Relaxed structures: Ca2In2S5

Biaxial strain was applied to Ca2In2S5 in the (0001) plane. Positive strain is tensile. Indices refer to the conventional cell of the ordered crystal (P-3m1). The atoms and the rest of the lattice relaxed, so that the only stress is the imposed one.

Ca2In2S5 (P-3m1), relaxed in LDA (GPAW):
{"group": "P-3m1", "cell": {"a": 3.952, "c": 15.755}, "sites": [["Ca", "2d", "1/3", "2/3", 0.1024], ["In", "2d", "1/3", "2/3", 0.6552], ["S", "1a", 0, 0, 0], ["S", "2d", "1/3", "2/3", 0.4117], ["S", "2d", "1/3", "2/3", 0.8041]]}

Ca2In2S5 (P-3m1), relaxed in vdW-DF2 (VASP):
{"group": "P-3m1", "cell": {"a": 4.14, "c": 16.502}, "sites": [["Ca", "2d", "1/3", "2/3", 0.1013], ["In", "2d", "1/3", "2/3", 0.66], ["S", "1a", 0, 0, 0], ["S", "2d", "1/3", "2/3", 0.406], ["S", "2d", "1/3", "2/3", 0.8079]]}

Ca2In2S5 (P-3m1), relaxed in r2SCAN+D3(BJ)-ATM (our DFT code):
{"group": "P-3m1", "cell": {"a": 4.015, "c": 16.114}, "sites": [["Ca", "2d", "1/3", "2/3", 0.1021], ["In", "2d", "1/3", "2/3", 0.6578], ["S", "1a", 0, 0, 0], ["S", "2d", "1/3", "2/3", 0.4067], ["S", "2d", "1/3", "2/3", 0.8047]]}

Ca2In2S5 (P-3m1), -1.6% biaxial strain in the (0001) plane, relaxed in HSE06+D3 (VASP):
{"group": "P-3m1", "cell": {"a": 3.951, "c": 16.469}, "sites": [["Ca", "2d", "1/3", "2/3", 0.1012], ["In", "2d", "1/3", "2/3", 0.6623], ["S", "1a", 0, 0, 0], ["S", "2d", "1/3", "2/3", 0.4027], ["S", "2d", "1/3", "2/3", 0.8054]]}

Ca2In2S5 (P-3m1), -1.6% biaxial strain in the (0001) plane, relaxed in rVV10 (our DFT code):
{"group": "P-3m1", "cell": {"a": 3.996, "c": 16.352}, "sites": [["Ca", "2d", "1/3", "2/3", 0.102], ["In", "2d", "1/3", "2/3", 0.6581], ["S", "1a", 0, 0, 0], ["S", "2d", "1/3", "2/3", 0.4102], ["S", "2d", "1/3", "2/3", 0.8049]]}

Ca2In2S5 (P-3m1), -1.6% biaxial strain in the (0001) plane, relaxed in r2SCAN+D3(BJ) (our DFT code):
{"group": "P-3m1", "cell": {"a": 3.946, "c": 16.286}, "sites": [["Ca", "2d", "1/3", "2/3", 0.1019], ["In", "2d", "1/3", "2/3", 0.659], ["S", "1a", 0, 0, 0], ["S", "2d", "1/3", "2/3", 0.4074], ["S", "2d", "1/3", "2/3", 0.804]]}

Ca2In2S5 (P-3m1), -1.6% biaxial strain in the (0001) plane, relaxed in vdW-DF2 (VASP):
{"group": "P-3m1", "cell": {"a": 4.073, "c": 16.696}, "sites": [["Ca", "2d", "1/3", "2/3", 0.101], ["In", "2d", "1/3", "2/3", 0.6615], ["S", "1a", 0, 0, 0], ["S", "2d", "1/3", "2/3", 0.406], ["S", "2d", "1/3", "2/3", 0.8074]]}

Ca2In2S5 (P-3m1), -1.6% biaxial strain in the (0001) plane, relaxed in r2SCAN+D3(BJ)-ATM (our DFT code):
{"group": "P-3m1", "cell": {"a": 3.951, "c": 16.327}, "sites": [["Ca", "2d", "1/3", "2/3", 0.1017], ["In", "2d", "1/3", "2/3", 0.6596], ["S", "1a", 0, 0, 0], ["S", "2d", "1/3", "2/3", 0.4066], ["S", "2d", "1/3", "2/3", 0.8044]]}

Ca2In2S5 (P-3m1), -1.6% biaxial strain in the (0001) plane, relaxed in LDA (SIESTA):
{"group": "P-3m1", "cell": {"a": 3.899, "c": 16.002}, "sites": [["Ca", "2d", "1/3", "2/3", 0.1017], ["In", "2d", "1/3", "2/3", 0.6577], ["S", "1a", 0, 0, 0], ["S", "2d", "1/3", "2/3", 0.4125], ["S", "2d", "1/3", "2/3", 0.8052]]}

Ca2In2S5 (P-3m1), -0.8% biaxial strain in the (0001) plane, relaxed in HSE06+D3 (VASP):
{"group": "P-3m1", "cell": {"a": 3.983, "c": 16.365}, "sites": [["Ca", "2d", "1/3", "2/3", 0.1014], ["In", "2d", "1/3", "2/3", 0.6615], ["S", "1a", 0, 0, 0], ["S", "2d", "1/3", "2/3", 0.4028], ["S", "2d", "1/3", "2/3", 0.8056]]}

Ca2In2S5 (P-3m1), -0.8% biaxial strain in the (0001) plane, relaxed in rVV10 (our DFT code):
{"group": "P-3m1", "cell": {"a": 4.029, "c": 16.25}, "sites": [["Ca", "2d", "1/3", "2/3", 0.1021], ["In", "2d", "1/3", "2/3", 0.6574], ["S", "1a", 0, 0, 0], ["S", "2d", "1/3", "2/3", 0.4102], ["S", "2d", "1/3", "2/3", 0.8052]]}

Ca2In2S5 (P-3m1), -0.8% biaxial strain in the (0001) plane, relaxed in r2SCAN+D3(BJ) (our DFT code):
{"group": "P-3m1", "cell": {"a": 3.978, "c": 16.182}, "sites": [["Ca", "2d", "1/3", "2/3", 0.102], ["In", "2d", "1/3", "2/3", 0.6582], ["S", "1a", 0, 0, 0], ["S", "2d", "1/3", "2/3", 0.4074], ["S", "2d", "1/3", "2/3", 0.8042]]}

Ca2In2S5 (P-3m1), -0.8% biaxial strain in the (0001) plane, relaxed in vdW-DF2 (VASP):
{"group": "P-3m1", "cell": {"a": 4.107, "c": 16.601}, "sites": [["Ca", "2d", "1/3", "2/3", 0.1011], ["In", "2d", "1/3", "2/3", 0.6608], ["S", "1a", 0, 0, 0], ["S", "2d", "1/3", "2/3", 0.4059], ["S", "2d", "1/3", "2/3", 0.8077]]}

Ca2In2S5 (P-3m1), -0.8% biaxial strain in the (0001) plane, relaxed in r2SCAN+D3(BJ)-ATM (our DFT code):
{"group": "P-3m1", "cell": {"a": 3.983, "c": 16.223}, "sites": [["Ca", "2d", "1/3", "2/3", 0.1019], ["In", "2d", "1/3", "2/3", 0.6588], ["S", "1a", 0, 0, 0], ["S", "2d", "1/3", "2/3", 0.4066], ["S", "2d", "1/3", "2/3", 0.8046]]}

Ca2In2S5 (P-3m1), -0.8% biaxial strain in the (0001) plane, relaxed in LDA (SIESTA):
{"group": "P-3m1", "cell": {"a": 3.931, "c": 15.898}, "sites": [["Ca", "2d", "1/3", "2/3", 0.1018], ["In", "2d", "1/3", "2/3", 0.6569], ["S", "1a", 0, 0, 0], ["S", "2d", "1/3", "2/3", 0.4125], ["S", "2d", "1/3", "2/3", 0.8055]]}

Ca2In2S5 (P-3m1), +0.8% biaxial strain in the (0001) plane, relaxed in HSE06+D3 (VASP):
{"group": "P-3m1", "cell": {"a": 4.048, "c": 16.161}, "sites": [["Ca", "2d", "1/3", "2/3", 0.1017], ["In", "2d", "1/3", "2/3", 0.6598], ["S", "1a", 0, 0, 0], ["S", "2d", "1/3", "2/3", 0.4028], ["S", "2d", "1/3", "2/3", 0.806]]}

Ca2In2S5 (P-3m1), +0.8% biaxial strain in the (0001) plane, relaxed in rVV10 (our DFT code):
{"group": "P-3m1", "cell": {"a": 4.094, "c": 16.037}, "sites": [["Ca", "2d", "1/3", "2/3", 0.1024], ["In", "2d", "1/3", "2/3", 0.6557], ["S", "1a", 0, 0, 0], ["S", "2d", "1/3", "2/3", 0.4103], ["S", "2d", "1/3", "2/3", 0.8057]]}

Ca2In2S5 (P-3m1), +0.8% biaxial strain in the (0001) plane, relaxed in r2SCAN+D3(BJ) (our DFT code):
{"group": "P-3m1", "cell": {"a": 4.043, "c": 15.964}, "sites": [["Ca", "2d", "1/3", "2/3", 0.1024], ["In", "2d", "1/3", "2/3", 0.6562], ["S", "1a", 0, 0, 0], ["S", "2d", "1/3", "2/3", 0.4076], ["S", "2d", "1/3", "2/3", 0.8045]]}

Ca2In2S5 (P-3m1), +0.8% biaxial strain in the (0001) plane, relaxed in vdW-DF2 (VASP):
{"group": "P-3m1", "cell": {"a": 4.173, "c": 16.406}, "sites": [["Ca", "2d", "1/3", "2/3", 0.1015], ["In", "2d", "1/3", "2/3", 0.6593], ["S", "1a", 0, 0, 0], ["S", "2d", "1/3", "2/3", 0.406], ["S", "2d", "1/3", "2/3", 0.8083]]}

Ca2In2S5 (P-3m1), +0.8% biaxial strain in the (0001) plane, relaxed in r2SCAN+D3(BJ)-ATM (our DFT code):
{"group": "P-3m1", "cell": {"a": 4.047, "c": 16.004}, "sites": [["Ca", "2d", "1/3", "2/3", 0.1023], ["In", "2d", "1/3", "2/3", 0.6568], ["S", "1a", 0, 0, 0], ["S", "2d", "1/3", "2/3", 0.4069], ["S", "2d", "1/3", "2/3", 0.8049]]}

Ca2In2S5 (P-3m1), +0.8% biaxial strain in the (0001) plane, relaxed in LDA (SIESTA):
{"group": "P-3m1", "cell": {"a": 3.994, "c": 15.675}, "sites": [["Ca", "2d", "1/3", "2/3", 0.1022], ["In", "2d", "1/3", "2/3", 0.655], ["S", "1a", 0, 0, 0], ["S", "2d", "1/3", "2/3", 0.4129], ["S", "2d", "1/3", "2/3", 0.806]]}

Ca2In2S5 (P-3m1), +1.6% biaxial strain in the (0001) plane, relaxed in HSE06+D3 (VASP):
{"group": "P-3m1", "cell": {"a": 4.08, "c": 16.054}, "sites": [["Ca", "2d", "1/3", "2/3", 0.1019], ["In", "2d", "1/3", "2/3", 0.659], ["S", "1a", 0, 0, 0], ["S", "2d", "1/3", "2/3", 0.4029], ["S", "2d", "1/3", "2/3", 0.8062]]}

Ca2In2S5 (P-3m1), +1.6% biaxial strain in the (0001) plane, relaxed in rVV10 (our DFT code):
{"group": "P-3m1", "cell": {"a": 4.126, "c": 15.925}, "sites": [["Ca", "2d", "1/3", "2/3", 0.1027], ["In", "2d", "1/3", "2/3", 0.6547], ["S", "1a", 0, 0, 0], ["S", "2d", "1/3", "2/3", 0.4105], ["S", "2d", "1/3", "2/3", 0.8059]]}

Ca2In2S5 (P-3m1), +1.6% biaxial strain in the (0001) plane, relaxed in r2SCAN+D3(BJ) (our DFT code):
{"group": "P-3m1", "cell": {"a": 4.075, "c": 15.844}, "sites": [["Ca", "2d", "1/3", "2/3", 0.1027], ["In", "2d", "1/3", "2/3", 0.655], ["S", "1a", 0, 0, 0], ["S", "2d", "1/3", "2/3", 0.408], ["S", "2d", "1/3", "2/3", 0.8046]]}

Ca2In2S5 (P-3m1), +1.6% biaxial strain in the (0001) plane, relaxed in LDA (GPAW):
{"group": "P-3m1", "cell": {"a": 4.015, "c": 15.517}, "sites": [["Ca", "2d", "1/3", "2/3", 0.1029], ["In", "2d", "1/3", "2/3", 0.653], ["S", "1a", 0, 0, 0], ["S", "2d", "1/3", "2/3", 0.4122], ["S", "2d", "1/3", "2/3", 0.8045]]}

Ca2In2S5 (P-3m1), +1.6% biaxial strain in the (0001) plane, relaxed in vdW-DF2 (VASP):
{"group": "P-3m1", "cell": {"a": 4.206, "c": 16.31}, "sites": [["Ca", "2d", "1/3", "2/3", 0.1016], ["In", "2d", "1/3", "2/3", 0.6586], ["S", "1a", 0, 0, 0], ["S", "2d", "1/3", "2/3", 0.406], ["S", "2d", "1/3", "2/3", 0.8086]]}

Ca2In2S5 (P-3m1), +1.6% biaxial strain in the (0001) plane, relaxed in r2SCAN+D3(BJ)-ATM (our DFT code):
{"group": "P-3m1", "cell": {"a": 4.079, "c": 15.883}, "sites": [["Ca", "2d", "1/3", "2/3", 0.1026], ["In", "2d", "1/3", "2/3", 0.6556], ["S", "1a", 0, 0, 0], ["S", "2d", "1/3", "2/3", 0.4073], ["S", "2d", "1/3", "2/3", 0.8049]]}

Ca2In2S5 (P-3m1), +1.6% biaxial strain in the (0001) plane, other dimensions held, relaxed in HSE06+D3 (VASP):
{"group": "P-3m1", "cell": {"a": 4.08, "c": 16.264}, "sites": [["Ca", "2d", "1/3", "2/3", 0.101], ["In", "2d", "1/3", "2/3", 0.6622], ["S", "1a", 0, 0, 0], ["S", "2d", "1/3", "2/3", 0.3992], ["S", "2d", "1/3", "2/3", 0.8077]]}

Ca2In2S5 (P-3m1), +1.6% biaxial strain in the (0001) plane, other dimensions held, relaxed in rVV10 (our DFT code):
{"group": "P-3m1", "cell": {"a": 4.126, "c": 16.146}, "sites": [["Ca", "2d", "1/3", "2/3", 0.102], ["In", "2d", "1/3", "2/3", 0.6575], ["S", "1a", 0, 0, 0], ["S", "2d", "1/3", "2/3", 0.4075], ["S", "2d", "1/3", "2/3", 0.807]]}

Ca2In2S5 (P-3m1), +1.6% biaxial strain in the (0001) plane, other dimensions held, relaxed in r2SCAN+D3(BJ) (our DFT code):
{"group": "P-3m1", "cell": {"a": 4.075, "c": 16.074}, "sites": [["Ca", "2d", "1/3", "2/3", 0.1018], ["In", "2d", "1/3", "2/3", 0.6584], ["S", "1a", 0, 0, 0], ["S", "2d", "1/3", "2/3", 0.4044], ["S", "2d", "1/3", "2/3", 0.806]]}

Ca2In2S5 (P-3m1), +1.6% biaxial strain in the (0001) plane, other dimensions held, relaxed in vdW-DF2 (VASP):
{"group": "P-3m1", "cell": {"a": 4.206, "c": 16.504}, "sites": [["Ca", "2d", "1/3", "2/3", 0.101], ["In", "2d", "1/3", "2/3", 0.6612], ["S", "1a", 0, 0, 0], ["S", "2d", "1/3", "2/3", 0.4032], ["S", "2d", "1/3", "2/3", 0.8097]]}

Ca2In2S5 (P-3m1), +1.6% biaxial strain in the (0001) plane, other dimensions held, relaxed in r2SCAN+D3(BJ)-ATM (our DFT code):
{"group": "P-3m1", "cell": {"a": 4.079, "c": 16.114}, "sites": [["Ca", "2d", "1/3", "2/3", 0.1017], ["In", "2d", "1/3", "2/3", 0.6591], ["S", "1a", 0, 0, 0], ["S", "2d", "1/3", "2/3", 0.4036], ["S", "2d", "1/3", "2/3", 0.8064]]}

Ca2In2S5 (P-3m1), +1.6% biaxial strain in the (0001) plane, other dimensions held, relaxed in LDA (SIESTA):
{"group": "P-3m1", "cell": {"a": 4.026, "c": 15.79}, "sites": [["Ca", "2d", "1/3", "2/3", 0.1017], ["In", "2d", "1/3", "2/3", 0.657], ["S", "1a", 0, 0, 0], ["S", "2d", "1/3", "2/3", 0.4099], ["S", "2d", "1/3", "2/3", 0.8073]]}
